Relaxed structures from a DFT study of Al on Si's site at the Lomer edge dislocation in Si (Fd-3m)

They can include metastable forms and reference structures, such as a clean host or a free molecule. Learned potentials proposed many of the starting structures, and made any amorphous part.

The defect in the dipole's cell (AlSi559, net moment 0.4 μB), relaxed in r2SCAN:
560
Lattice="19.118 -19.3038 -1.9265 19.1181 19.3038 1.9234 0 0 15.3992" pbc="T T T"
Si 19.197 -17.249 -0.002
Si 21.213 -15.868 -0.002
Si 17.391 -15.837 0
Si 15.894 -11.679 -0.001
Si 19.629 -11.738 -0.002
Si 23.465 -11.74 0.002
Si 12.126 -11.554 -0.001
Si 25.44 -10.378 0.002
Si 10.195 -10.29 0
Si 14.052 -10.291 -0.001
Si 17.783 -10.318 -0.002
Si 21.551 -10.346 -0.002
Si 8.272 -6.472 0
Si 12.113 -6.472 -0.001
Si 15.825 -6.308 -0.002
Si 19.532 -6.191 -0.003
Si 23.401 -6.164 -0.005
Si 27.359 -6.029 -0.015
Si 31.269 -6.03 -0.016
Si 10.193 -5.238 0
Si 6.489 -5.022 0.001
Si 13.898 -5.021 -0.001
Si 17.58 -4.813 -0.002
Si 21.399 -4.804 -0.003
Si 25.295 -4.736 -0.007
Si 33.333 -4.737 -0.007
Si 29.314 -4.543 -0.004
Si 9.002 -1.244 0
Si 11.383 -1.244 0
Si 5.41 -0.765 0
Si 14.973 -0.764 -0.001
Si 1.54 -0.708 0
Si 18.845 -0.708 -0.002
Si 22.723 -0.667 -0.004
Si 35.903 -0.666 -0.005
Si 26.648 -0.532 0.003
Si 31.981 -0.531 0.003
Si 18.845 -18.593 1.923
Si 17.582 -14.481 1.923
Si 21.392 -14.499 1.925
Si 19.532 -13.104 1.923
Si 23.391 -13.14 1.925
Si 15.825 -12.991 1.924
Si 10.193 -9.011 1.924
Si 14.05 -9.008 1.924
Si 17.784 -8.981 1.923
Si 21.554 -8.953 1.922
Si 25.452 -8.933 1.921
Si 29.312 -8.922 1.919
Si 8.261 -7.746 1.925
Si 12.127 -7.745 1.925
Si 15.896 -7.62 1.924
Si 19.63 -7.559 1.922
Si 23.472 -7.567 1.921
Si 27.377 -7.475 1.915
Si 10.193 -3.993 1.925
Si 6.583 -3.721 1.925
Si 13.802 -3.721 1.924
Si 17.386 -3.457 1.922
Si 21.216 -3.433 1.922
Si 25.167 -3.341 1.92
Si 33.461 -3.341 1.92
Si 29.315 -3.117 1.93
Si 8.505 -2.478 1.925
Si 11.881 -2.477 1.925
Si 4.985 -2.098 1.925
Si 15.401 -2.096 1.924
Si 19.2 -2.051 1.923
Si 23.062 -2.019 1.922
Si 35.565 -2.018 1.921
Si 27.061 -1.89 1.921
Si 31.568 -1.889 1.922
Si 7.938 1.895 1.925
Si 12.447 1.896 1.924
Si 3.938 2.022 1.925
Si 16.448 2.021 1.924
Si 20.308 2.052 1.923
Si 24.101 2.103 1.927
Si 34.526 2.107 1.926
Si 27.628 2.481 1.922
Si 31 2.481 1.923
Si 10.192 3.112 1.924
Si 6.043 3.343 1.924
Si 14.343 3.343 1.924
Si 18.294 3.435 1.924
Si 22.119 3.463 1.927
Si 25.706 3.724 1.924
Si 32.923 3.725 1.923
Si 29.314 3.999 1.924
Si 8.258 7.484 1.924
Si 12.129 7.485 1.924
Si 16.041 7.563 1.928
Si 19.878 7.563 1.923
Si 23.612 7.623 1.924
Si 27.379 7.75 1.923
Si 10.193 8.933 1.917
Si 14.065 8.925 1.929
Si 17.955 8.957 1.924
Si 21.724 8.984 1.924
Si 25.456 9.012 1.924
Si 23.679 12.995 1.924
Si 16.107 13.139 1.922
Si 19.974 13.111 1.923
Si 18.109 14.499 1.923
Si 21.926 14.489 1.924
Si 19.196 -17.251 3.849
Si 21.21 -15.871 3.848
Si 17.39 -15.837 3.846
Si 15.894 -11.679 3.848
Si 19.629 -11.738 3.849
Si 23.47 -11.734 3.848
Si 12.126 -11.554 3.849
Si 25.449 -10.366 3.848
Si 10.195 -10.289 3.85
Si 14.052 -10.291 3.849
Si 17.784 -10.317 3.848
Si 21.552 -10.344 3.848
Si 8.272 -6.472 3.85
Si 12.113 -6.472 3.849
Si 15.825 -6.308 3.848
Si 19.532 -6.192 3.847
Si 23.4 -6.165 3.847
Si 27.354 -6.034 3.847
Si 31.273 -6.034 3.846
Si 10.193 -5.237 3.85
Si 13.898 -5.021 3.849
Si 17.581 -4.813 3.848
Si 21.399 -4.804 3.847
Si 25.292 -4.737 3.847
Si 33.334 -4.737 3.847
Si 29.313 -4.566 3.849
Si 9.001 -1.244 3.85
Si 5.41 -0.766 3.85
Si 14.973 -0.764 3.848
Si 1.538 -0.709 3.85
Si 18.847 -0.709 3.848
Si 22.724 -0.668 3.847
Si 35.902 -0.666 3.847
Si 26.665 -0.544 3.848
Si 31.963 -0.544 3.848
Si 7.543 0.545 3.849
Si 12.841 0.546 3.849
Si 3.602 0.668 3.849
Si 16.785 0.668 3.849
Si 20.663 0.709 3.848
Si 24.533 0.768 3.849
Si 34.096 0.77 3.847
Si 28.123 1.247 3.847
Si 30.505 1.246 3.847
Si 10.193 4.572 3.85
Si 6.17 4.74 3.849
Si 14.216 4.741 3.849
Si 21.923 4.82 3.849
Si 25.609 5.024 3.848
Si 33.016 5.026 3.847
Si 29.312 5.244 3.848
Si 8.231 6.037 3.849
Si 12.154 6.037 3.849
Si 19.974 6.197 3.849
Si 23.682 6.311 3.849
Si 27.392 6.477 3.848
Si 31.235 6.477 3.847
Si 17.953 10.349 3.849
Si 21.721 10.321 3.849
Si 25.454 10.295 3.848
Si 14.055 10.371 3.847
Si 16.035 11.737 3.847
Si 19.876 11.743 3.848
Si 23.611 11.683 3.849
Si 12.129 11.829 3.84
Si 22.116 15.845 3.849
Si 18.289 15.87 3.848
Si 20.306 17.252 3.848
Si 6.489 -5.023 3.85
Si 11.383 -1.244 3.85
Si 18.112 4.803 3.851
Si 16.113 6.163 3.852
Si 18.846 -18.594 5.774
Si 17.579 -14.485 5.773
Si 21.392 -14.499 5.771
Si 19.529 -13.107 5.773
Si 23.391 -13.14 5.77
Si 15.825 -12.992 5.773
Si 10.193 -9.011 5.774
Si 14.05 -9.008 5.774
Si 17.784 -8.982 5.773
Si 21.554 -8.954 5.773
Si 25.452 -8.933 5.774
Si 29.312 -8.923 5.774
Si 8.261 -7.746 5.775
Si 12.127 -7.745 5.775
Si 15.896 -7.62 5.774
Si 19.63 -7.56 5.773
Si 23.472 -7.567 5.774
Si 27.376 -7.476 5.778
Si 10.193 -3.993 5.775
Si 6.583 -3.722 5.775
Si 13.802 -3.721 5.774
Si 17.386 -3.457 5.772
Si 21.216 -3.434 5.773
Si 25.167 -3.341 5.774
Si 33.461 -3.341 5.774
Si 29.315 -3.116 5.768
Si 8.505 -2.478 5.775
Si 11.881 -2.477 5.775
Si 4.985 -2.098 5.775
Si 15.401 -2.096 5.773
Si 19.2 -2.051 5.774
Si 23.061 -2.019 5.773
Si 35.566 -2.018 5.772
Si 27.06 -1.89 5.774
Si 31.568 -1.889 5.774
Si 7.938 1.894 5.774
Si 12.446 1.895 5.774
Si 3.937 2.021 5.774
Si 16.448 2.021 5.773
Si 20.31 2.05 5.773
Si 24.101 2.103 5.769
Si 34.526 2.107 5.768
Si 27.628 2.48 5.773
Si 30.999 2.481 5.773
Si 10.192 3.11 5.774
Si 6.042 3.342 5.774
Si 14.342 3.342 5.774
Si 18.296 3.432 5.774
Si 22.119 3.463 5.772
Si 25.706 3.723 5.773
Si 32.922 3.724 5.771
Si 29.314 3.999 5.771
Si 8.258 7.486 5.774
Si 12.129 7.486 5.774
Si 16.035 7.57 5.774
Si 19.876 7.564 5.774
Si 23.611 7.623 5.773
Si 27.378 7.75 5.773
Si 10.193 8.933 5.773
Si 14.056 8.938 5.774
Si 17.953 8.958 5.774
Si 21.722 8.985 5.774
Si 25.456 9.012 5.774
Si 23.679 12.995 5.774
Si 16.107 13.138 5.774
Si 19.973 13.11 5.774
Si 18.109 14.499 5.774
Si 21.925 14.488 5.774
Si 19.196 -17.25 7.698
Si 21.212 -15.868 7.697
Si 17.387 -15.841 7.698
Si 15.894 -11.68 7.698
Si 19.628 -11.74 7.697
Si 23.465 -11.74 7.693
Si 12.126 -11.556 7.698
Si 25.44 -10.378 7.694
Si 10.195 -10.291 7.699
Si 14.051 -10.292 7.699
Si 17.783 -10.318 7.698
Si 21.55 -10.347 7.697
Si 8.272 -6.472 7.7
Si 12.113 -6.472 7.699
Si 15.825 -6.308 7.698
Si 19.532 -6.191 7.698
Si 23.401 -6.164 7.699
Si 27.359 -6.029 7.707
Si 31.269 -6.029 7.706
Si 10.193 -5.237 7.7
Si 6.489 -5.022 7.7
Si 13.898 -5.021 7.699
Si 17.58 -4.813 7.698
Si 21.399 -4.804 7.699
Si 25.294 -4.736 7.701
Si 33.332 -4.736 7.701
Si 29.314 -4.542 7.701
Si 9.002 -1.244 7.699
Si 11.383 -1.244 7.7
Si 5.41 -0.766 7.7
Si 14.973 -0.764 7.698
Si 1.54 -0.708 7.7
Si 18.845 -0.708 7.698
Si 22.723 -0.668 7.699
Si 35.903 -0.667 7.699
Si 26.646 -0.531 7.692
Si 31.983 -0.531 7.692
Si 7.544 0.545 7.699
Si 12.84 0.546 7.699
Si 3.602 0.668 7.699
Si 16.784 0.668 7.699
Si 20.663 0.708 7.699
Si 24.526 0.775 7.691
Si 34.104 0.777 7.69
Si 28.123 1.244 7.696
Si 30.506 1.244 7.696
Si 10.193 4.572 7.698
Si 6.169 4.74 7.698
Si 14.217 4.74 7.698
Si 18.113 4.803 7.697
Si 21.926 4.815 7.699
Si 25.608 5.023 7.698
Si 33.016 5.024 7.696
Si 29.312 5.241 7.697
Si 8.23 6.037 7.698
Si 12.154 6.037 7.698
Si 16.113 6.163 7.696
Si 19.977 6.195 7.699
Si 23.683 6.31 7.698
Si 27.393 6.475 7.697
Si 31.235 6.475 7.697
Si 17.952 10.349 7.699
Si 21.721 10.321 7.699
Si 25.454 10.295 7.698
Si 14.055 10.371 7.701
Si 16.034 11.737 7.7
Si 19.876 11.742 7.699
Si 23.611 11.682 7.699
Si 12.129 11.829 7.704
Si 22.116 15.845 7.699
Si 18.289 15.869 7.699
Si 20.306 17.252 7.698
Si 18.843 -18.594 9.623
Si 17.579 -14.485 9.623
Si 21.393 -14.498 9.622
Si 19.53 -13.107 9.623
Si 23.393 -13.138 9.622
Si 15.825 -12.993 9.623
Si 10.193 -9.011 9.624
Si 14.049 -9.009 9.623
Si 17.782 -8.982 9.622
Si 21.552 -8.954 9.621
Si 25.446 -8.945 9.612
Si 29.313 -8.918 9.624
Si 8.262 -7.746 9.625
Si 12.126 -7.746 9.624
Si 15.894 -7.62 9.624
Si 19.627 -7.56 9.623
Si 23.469 -7.569 9.624
Si 27.356 -7.49 9.629
Si 10.193 -3.993 9.624
Si 6.583 -3.721 9.625
Si 13.802 -3.72 9.624
Si 17.385 -3.456 9.622
Si 21.217 -3.432 9.623
Si 25.177 -3.34 9.628
Si 33.451 -3.34 9.628
Si 29.315 -3.043 9.585
Si 8.505 -2.478 9.624
Si 11.881 -2.477 9.625
Si 4.985 -2.098 9.625
Si 15.4 -2.095 9.623
Si 19.201 -2.051 9.623
Si 23.068 -2.022 9.623
Si 35.559 -2.022 9.623
Si 27.07 -1.876 9.602
Si 31.56 -1.876 9.601
Si 7.938 1.895 9.624
Si 12.447 1.896 9.623
Si 3.937 2.021 9.624
Si 16.449 2.021 9.623
Si 20.31 2.051 9.623
Si 24.106 2.097 9.624
Si 34.521 2.101 9.622
Si 27.628 2.478 9.621
Si 31 2.478 9.622
Si 10.192 3.112 9.623
Si 6.042 3.343 9.623
Si 14.343 3.343 9.624
Si 18.295 3.434 9.624
Si 22.123 3.459 9.624
Si 25.707 3.722 9.622
Si 32.922 3.723 9.621
Si 29.314 3.996 9.622
Si 8.257 7.484 9.622
Si 12.129 7.485 9.623
Si 16.041 7.563 9.619
Si 19.878 7.562 9.623
Si 23.612 7.622 9.623
Si 27.379 7.748 9.622
Si 10.193 8.932 9.628
Si 14.065 8.925 9.619
Si 17.956 8.956 9.623
Si 21.724 8.984 9.623
Si 25.457 9.011 9.623
Si 23.679 12.995 9.623
Si 16.107 13.139 9.626
Si 19.974 13.11 9.624
Si 18.109 14.499 9.625
Si 21.926 14.489 9.624
Si 19.196 -17.25 11.548
Si 21.212 -15.868 11.547
Si 17.387 -15.841 11.547
Si 15.894 -11.68 11.548
Si 19.629 -11.739 11.547
Si 23.469 -11.735 11.547
Si 12.126 -11.555 11.548
Si 25.446 -10.369 11.547
Si 10.195 -10.29 11.549
Si 14.051 -10.292 11.549
Si 17.783 -10.318 11.548
Si 21.551 -10.345 11.547
Si 8.273 -6.473 11.549
Si 12.112 -6.472 11.549
Si 15.819 -6.308 11.548
Si 19.519 -6.192 11.547
Si 23.377 -6.16 11.547
Si 27.31 -6.062 11.547
Si 31.319 -6.064 11.546
Si 10.194 -5.237 11.55
Si 6.493 -5.022 11.55
Si 13.895 -5.021 11.549
Si 17.572 -4.813 11.548
Si 21.382 -4.805 11.547
Si 25.275 -4.757 11.547
Si 33.352 -4.758 11.545
Si 9.001 -1.244 11.549
Si 11.383 -1.244 11.55
Si 5.409 -0.765 11.55
Si 14.974 -0.763 11.548
Si 1.538 -0.708 11.549
Si 18.848 -0.708 11.548
Si 22.728 -0.669 11.547
Si 35.899 -0.667 11.547
Si 26.672 -0.549 11.547
Si 31.959 -0.548 11.547
Si 7.543 0.545 11.549
Si 12.841 0.546 11.549
Si 3.601 0.668 11.549
Si 16.785 0.668 11.549
Si 20.666 0.708 11.548
Si 24.541 0.764 11.548
Si 34.09 0.766 11.546
Si 28.124 1.246 11.547
Si 30.505 1.245 11.548
Si 10.193 4.573 11.548
Si 6.169 4.741 11.548
Si 14.217 4.74 11.548
Si 18.112 4.805 11.548
Si 21.926 4.815 11.548
Si 25.609 5.022 11.547
Si 33.016 5.023 11.546
Si 29.313 5.24 11.547
Si 8.23 6.037 11.548
Si 12.155 6.037 11.548
Si 16.112 6.165 11.548
Si 19.977 6.195 11.549
Si 23.683 6.309 11.548
Si 27.393 6.474 11.547
Si 31.234 6.475 11.547
Si 17.955 10.348 11.548
Si 21.723 10.32 11.548
Si 25.455 10.294 11.547
Si 14.062 10.358 11.537
Si 19.879 11.742 11.549
Si 23.612 11.682 11.548
Si 22.117 15.846 11.548
Si 18.289 15.871 11.549
Si 20.306 17.252 11.548
Al 29.314 -4.555 11.551
Si 16.038 11.734 11.55
Si 12.152 11.811 11.554
Si 18.846 -18.593 13.473
Si 17.579 -14.485 13.472
Si 21.393 -14.497 13.472
Si 19.53 -13.106 13.472
Si 23.393 -13.137 13.472
Si 15.825 -12.992 13.473
Si 10.192 -9.011 13.474
Si 14.049 -9.008 13.473
Si 17.782 -8.982 13.473
Si 21.552 -8.953 13.472
Si 25.446 -8.946 13.483
Si 29.313 -8.917 13.467
Si 8.262 -7.746 13.475
Si 12.126 -7.746 13.474
Si 15.894 -7.62 13.473
Si 19.627 -7.56 13.472
Si 23.47 -7.568 13.47
Si 27.355 -7.492 13.463
Si 10.193 -3.993 13.475
Si 6.583 -3.721 13.475
Si 13.802 -3.72 13.473
Si 17.385 -3.456 13.472
Si 21.217 -3.432 13.471
Si 25.177 -3.341 13.465
Si 33.452 -3.342 13.464
Si 29.316 -3.045 13.513
Si 8.505 -2.477 13.475
Si 11.881 -2.476 13.475
Si 4.985 -2.098 13.475
Si 15.4 -2.095 13.473
Si 19.201 -2.05 13.473
Si 23.068 -2.022 13.472
Si 35.559 -2.022 13.47
Si 27.07 -1.877 13.492
Si 31.561 -1.876 13.492
Si 7.938 1.895 13.474
Si 12.447 1.896 13.473
Si 3.937 2.022 13.474
Si 16.449 2.021 13.473
Si 20.31 2.051 13.472
Si 24.107 2.097 13.472
Si 34.521 2.101 13.471
Si 27.628 2.479 13.472
Si 31 2.479 13.473
Si 10.192 3.112 13.473
Si 6.042 3.343 13.473
Si 14.343 3.343 13.474
Si 18.295 3.434 13.473
Si 22.124 3.459 13.473
Si 25.707 3.722 13.473
Si 32.922 3.723 13.472
Si 29.314 3.997 13.473
Si 8.258 7.485 13.473
Si 12.13 7.486 13.473
Si 16.037 7.568 13.473
Si 19.877 7.563 13.473
Si 23.611 7.622 13.473
Si 27.379 7.748 13.472
Si 10.194 8.931 13.472
Si 14.06 8.934 13.473
Si 17.954 8.957 13.473
Si 21.723 8.984 13.473
Si 25.456 9.011 13.473
Si 23.685 12.995 13.473
Si 16.131 13.144 13.473
Si 19.986 13.11 13.473
Si 18.126 14.498 13.474
Si 21.934 14.489 13.473
Si 7.544 0.546 15.399
Si 12.84 0.546 15.399
Si 3.603 0.669 15.399
Si 16.784 0.669 15.399
Si 20.662 0.709 15.398
Si 24.527 0.775 15.405
Si 34.103 0.777 15.404
Si 28.122 1.245 15.398
Si 30.506 1.245 15.399
Si 10.193 4.573 15.398
Si 6.169 4.741 15.398
Si 14.217 4.741 15.399
Si 18.112 4.805 15.398
Si 21.926 4.815 15.398
Si 25.608 5.023 15.398
Si 33.016 5.025 15.396
Si 29.313 5.242 15.398
Si 8.23 6.037 15.398
Si 12.155 6.037 15.398
Si 16.112 6.165 15.398
Si 19.977 6.195 15.398
Si 23.682 6.31 15.399
Si 27.393 6.475 15.398
Si 31.235 6.476 15.397
Si 17.954 10.349 15.399
Si 21.723 10.32 15.398
Si 25.454 10.295 15.397
Si 14.063 10.356 15.41
Si 16.037 11.735 15.396
Si 19.879 11.742 15.398
Si 23.612 11.682 15.398
Si 12.154 11.81 15.389
Si 22.117 15.846 15.398
Si 18.289 15.872 15.398
Si 20.306 17.253 15.398
